Relaxed structures: Fm-3m Cu(100) on Pnma GdAlO3(100)

6 cells of Cu(100) on 1 of GdAlO3(100), with [011] along [001]; the film is strained by +3.3% and −2.2% in the plane and −0.7% along its normal. The learned potential PET-MAD placed the film on the substrate, for up to three pairs of terminations. DFT then relaxed up to 6 Å on each side of the interface, with the rest of the substrate held and the rest of the film rigid, and the same atoms of each slab alone.

The interface (Al14Cu42Gd14O42), relaxed in r2SCAN+rVV10:
112
Lattice="5.2143 0 0 0 7.4027 0 0 0 43.2" pbc="T T F"
O 3.56 0.119 6.632
O 3.559 3.584 6.63
Gd 2.772 5.554 7.312
O 0.436 1.851 7.363
Al 5.09 0.094 7.63
Al 5.089 3.608 7.629
O 4.982 5.552 7.586
Gd 2.644 1.854 7.689
O 1.509 3.995 8.573
O 1.51 7.107 8.574
O 4.163 0.312 9.176
O 4.161 3.387 9.174
Gd 0.113 5.552 9.91
O 2.172 1.851 10.07
Al 2.604 0.015 10.165
Al 2.604 3.687 10.166
O 3.027 5.552 10.247
Gd 5.171 1.851 10.471
O 1.098 4.015 11.284
O 1.098 7.088 11.284
O 3.677 0.315 11.737
O 3.678 3.385 11.735
Gd 2.558 5.552 12.601
O 0.397 1.851 12.735
Al 0 0 12.817
Al 0 3.701 12.817
O 4.817 5.552 12.899
Gd 2.657 1.851 13.032
O 1.489 4.001 13.947
O 1.489 7.103 13.947
O 4.096 0.3 14.326
O 4.096 3.401 14.326
Gd 0.05 5.552 15.241
O 2.21 1.851 15.374
Al 2.607 0 15.456
Al 2.607 3.701 15.456
O 3.004 5.552 15.538
Gd 5.165 1.851 15.671
O 1.118 4.001 16.586
O 1.118 7.103 16.586
O 3.725 0.3 16.965
O 3.725 3.401 16.965
Gd 2.558 5.552 17.88
O 0.397 1.851 18.013
Al 0 0 18.095
Al 0 3.701 18.095
O 4.817 5.552 18.177
Gd 2.657 1.851 18.31
O 1.505 3.994 19.206
O 1.504 7.109 19.207
O 4.105 0.291 19.63
O 4.105 3.409 19.629
Gd 0.046 5.552 20.485
O 2.232 1.851 20.666
Al 2.609 3.702 20.747
Al 2.609 7.402 20.748
O 3.004 5.552 20.826
Gd 5.156 1.85 20.981
O 1.091 3.989 21.794
O 1.093 7.114 21.798
O 3.702 0.281 22.352
O 3.702 3.418 22.352
Gd 2.586 5.552 23.185
O 0.3 1.849 23.282
Al 0.085 3.76 23.312
Al 0.084 7.342 23.315
O 4.817 5.551 23.445
Gd 2.564 1.85 23.696
O 1.57 3.877 24.36
O 1.566 7.223 24.371
Cu 1.451 0.623 26.214
Cu 4.077 0.655 26.247
Cu 1.452 3.12 26.211
Cu 4.078 3.086 26.246
Cu 1.516 5.575 26.217
Cu 4.127 5.572 26.237
Cu 2.747 1.871 27.941
Cu 0.198 1.871 27.954
Cu 0.185 4.343 27.963
Cu 2.797 4.347 27.953
Cu 0.184 6.801 27.965
Cu 2.798 6.798 27.955
Cu 1.488 0.633 29.732
Cu 4.088 0.643 29.71
Cu 1.488 3.109 29.732
Cu 4.088 3.099 29.709
Cu 1.491 5.572 29.733
Cu 4.098 5.572 29.736
Cu 0.183 1.871 31.494
Cu 2.791 1.871 31.494
Cu 0.183 4.338 31.494
Cu 2.791 4.338 31.494
Cu 0.183 6.806 31.494
Cu 2.791 6.806 31.494
Cu 1.488 0.638 33.234
Cu 4.095 0.638 33.234
Cu 1.488 3.105 33.234
Cu 4.095 3.105 33.234
Cu 1.488 5.573 33.234
Cu 4.095 5.573 33.234
Cu 0.183 1.869 35
Cu 2.79 1.869 35
Cu 0.183 4.337 35
Cu 2.79 4.337 35
Cu 0.183 6.805 35
Cu 2.79 6.805 35
Cu 1.487 0.636 36.705
Cu 4.095 0.636 36.705
Cu 1.487 3.103 36.705
Cu 4.095 3.103 36.705
Cu 1.487 5.571 36.705
Cu 4.095 5.571 36.705

The strained slab of Fm-3m Cu(100) alone (Cu42), relaxed in r2SCAN+rVV10:
42
Lattice="5.2143 0 0 0 7.4027 0 0 0 24" pbc="T T F"
Cu 1.519 0.631 6.759
Cu 4.127 0.631 6.759
Cu 1.518 3.099 6.759
Cu 4.125 3.099 6.759
Cu 1.524 5.566 6.759
Cu 4.132 5.566 6.759
Cu 0.215 1.865 8.464
Cu 2.822 1.865 8.464
Cu 0.218 4.332 8.464
Cu 2.825 4.332 8.464
Cu 0.218 6.8 8.464
Cu 2.825 6.8 8.464
Cu 1.52 0.631 10.234
Cu 4.128 0.631 10.234
Cu 1.52 3.099 10.234
Cu 4.127 3.099 10.234
Cu 1.521 5.566 10.234
Cu 4.128 5.566 10.234
Cu 0.217 1.865 12.001
Cu 2.824 1.865 12.001
Cu 0.217 4.333 12.001
Cu 2.824 4.333 12.001
Cu 0.217 6.8 12.001
Cu 2.824 6.8 12.001
Cu 1.521 0.632 13.741
Cu 4.128 0.632 13.741
Cu 1.521 3.099 13.741
Cu 4.128 3.099 13.741
Cu 1.521 5.567 13.741
Cu 4.128 5.567 13.741
Cu 0.217 1.864 15.507
Cu 2.824 1.864 15.507
Cu 0.217 4.331 15.507
Cu 2.824 4.331 15.507
Cu 0.217 6.799 15.507
Cu 2.824 6.799 15.507
Cu 1.521 0.63 17.212
Cu 4.128 0.63 17.212
Cu 1.521 3.098 17.212
Cu 4.128 3.098 17.212
Cu 1.521 5.565 17.212
Cu 4.128 5.565 17.212
